Relaxed structures from a DFT study of COS adsorbed on bare Ge(100), with buckled dimers (p(2×2))

They can include metastable forms and reference structures, such as a clean host or a free molecule. Learned potentials proposed many of the starting structures, and made any amorphous part.

A slab (CGe56H16OS), relaxed in r2SCAN+rVV10 with the first 32 atoms held:
75
Lattice="11.3135 0 0 0 11.3135 0 0 0 27" pbc="T T F"
H 3.683 0.842 5.007
H 9.322 0.855 5
H 4.815 1.974 5.007
H 10.459 1.992 5
H 0.855 3.665 5
H 6.498 3.683 5.007
H 1.992 4.802 5
H 7.63 4.815 5.007
H 3.665 6.511 5
H 9.34 6.498 5.007
H 4.802 7.649 5
H 10.472 7.63 5.007
H 0.842 9.34 5.007
H 6.511 9.322 5
H 1.974 10.472 5.007
H 7.649 10.459 5
Ge 2.828 0 5.938
Ge 8.485 0 5.938
Ge 0 2.828 5.938
Ge 5.657 2.828 5.938
Ge 2.828 5.657 5.938
Ge 8.485 5.657 5.938
Ge 0 8.485 5.938
Ge 5.657 8.485 5.938
Ge 1.414 1.414 7.353
Ge 7.071 1.414 7.353
Ge 4.243 4.243 7.353
Ge 9.899 4.243 7.353
Ge 1.414 7.071 7.353
Ge 7.071 7.071 7.353
Ge 4.243 9.899 7.353
Ge 9.899 9.899 7.353
Ge 11.305 0.008 8.761
Ge 8.531 2.782 8.758
Ge 2.784 2.873 8.761
Ge 0.009 5.649 8.759
Ge 5.65 5.665 8.76
Ge 2.874 8.441 8.759
Ge 8.439 8.53 8.762
Ge 5.664 11.304 8.759
Ge 4.22 1.433 10.08
Ge 7.096 4.218 10.077
Ge 9.879 7.092 10.079
Ge 1.438 9.877 10.08
Ge 9.921 1.392 10.264
Ge 1.389 4.264 10.262
Ge 4.266 7.051 10.261
Ge 7.048 9.924 10.265
Ge 2.825 0.001 11.47
Ge 5.654 2.828 11.459
Ge 8.484 5.661 11.46
Ge -0.001 8.488 11.466
Ge 8.478 0.008 11.724
Ge 11.306 2.834 11.722
Ge 2.826 5.661 11.714
Ge 5.653 8.49 11.722
Ge 4.214 4.083 13.023
Ge 7.234 7.098 13.03
Ge 1.562 1.452 13.06
Ge 7.101 1.582 13.065
Ge 9.732 4.211 13.061
Ge 1.445 7.223 13.056
Ge 9.863 9.751 13.057
Ge 4.088 9.873 13.064
Ge 4.961 0.703 13.835
Ge 10.617 6.349 13.824
Ge 0.687 10.626 13.846
Ge 6.31 4.999 13.916
Ge 3.278 2.401 14.652
Ge 8.044 3.271 14.701
Ge 8.932 8.031 14.653
Ge 2.375 8.932 14.664
O 5.649 8.394 16.166
C 5.515 7.254 16.273
S 5.322 5.702 16.425

A slab (CGe56H16OS), relaxed in r2SCAN+rVV10 with the first 32 atoms held:
75
Lattice="11.3135 0 0 0 11.3135 0 0 0 27" pbc="T T F"
H 3.683 0.842 5.007
H 9.322 0.855 5
H 4.815 1.974 5.007
H 10.459 1.992 5
H 0.855 3.665 5
H 6.498 3.683 5.007
H 1.992 4.802 5
H 7.63 4.815 5.007
H 3.665 6.511 5
H 9.34 6.498 5.007
H 4.802 7.649 5
H 10.472 7.63 5.007
H 0.842 9.34 5.007
H 6.511 9.322 5
H 1.974 10.472 5.007
H 7.649 10.459 5
Ge 2.828 0 5.938
Ge 8.485 0 5.938
Ge 0 2.828 5.938
Ge 5.657 2.828 5.938
Ge 2.828 5.657 5.938
Ge 8.485 5.657 5.938
Ge 0 8.485 5.938
Ge 5.657 8.485 5.938
Ge 1.414 1.414 7.353
Ge 7.071 1.414 7.353
Ge 4.243 4.243 7.353
Ge 9.899 4.243 7.353
Ge 1.414 7.071 7.353
Ge 7.071 7.071 7.353
Ge 4.243 9.899 7.353
Ge 9.899 9.899 7.353
Ge 8.545 2.784 8.746
Ge 0.001 0.014 8.769
Ge 2.776 2.871 8.755
Ge 5.65 5.668 8.759
Ge 11.296 5.662 8.77
Ge 2.867 8.471 8.764
Ge 8.442 8.52 8.77
Ge 5.675 11.268 8.751
Ge 4.236 1.416 10.031
Ge 7.155 4.258 10.055
Ge 9.86 7.099 10.133
Ge 1.454 9.912 10.127
Ge 1.36 4.255 10.248
Ge 4.255 7.072 10.238
Ge 9.916 1.385 10.258
Ge 7.039 9.886 10.282
Ge 5.721 2.791 11.315
Ge 2.848 0.089 11.531
Ge 0.02 8.5 11.496
Ge 2.781 5.692 11.645
Ge 8.432 5.707 11.553
Ge 11.245 2.866 11.734
Ge 8.483 11.298 11.704
Ge 5.654 8.434 11.764
Ge 4.367 4.189 12.717
Ge 7.088 1.563 12.987
Ge 1.434 1.445 13.118
Ge 9.64 4.169 13.116
Ge 1.389 7.17 13.079
Ge 9.82 9.722 13.074
Ge 4.029 9.786 13.072
Ge 7.118 7.003 13.192
Ge 5.048 0.541 13.799
Ge 10.541 6.301 13.847
Ge 0.642 10.56 13.894
Ge 3.466 2.456 14.155
Ge 6.098 4.957 14.223
Ge 7.933 3.193 14.728
Ge 8.891 8.013 14.693
Ge 2.345 8.866 14.701
C 4.909 4.958 15.898
S 3.703 3.459 16.146
O 4.928 5.735 16.791
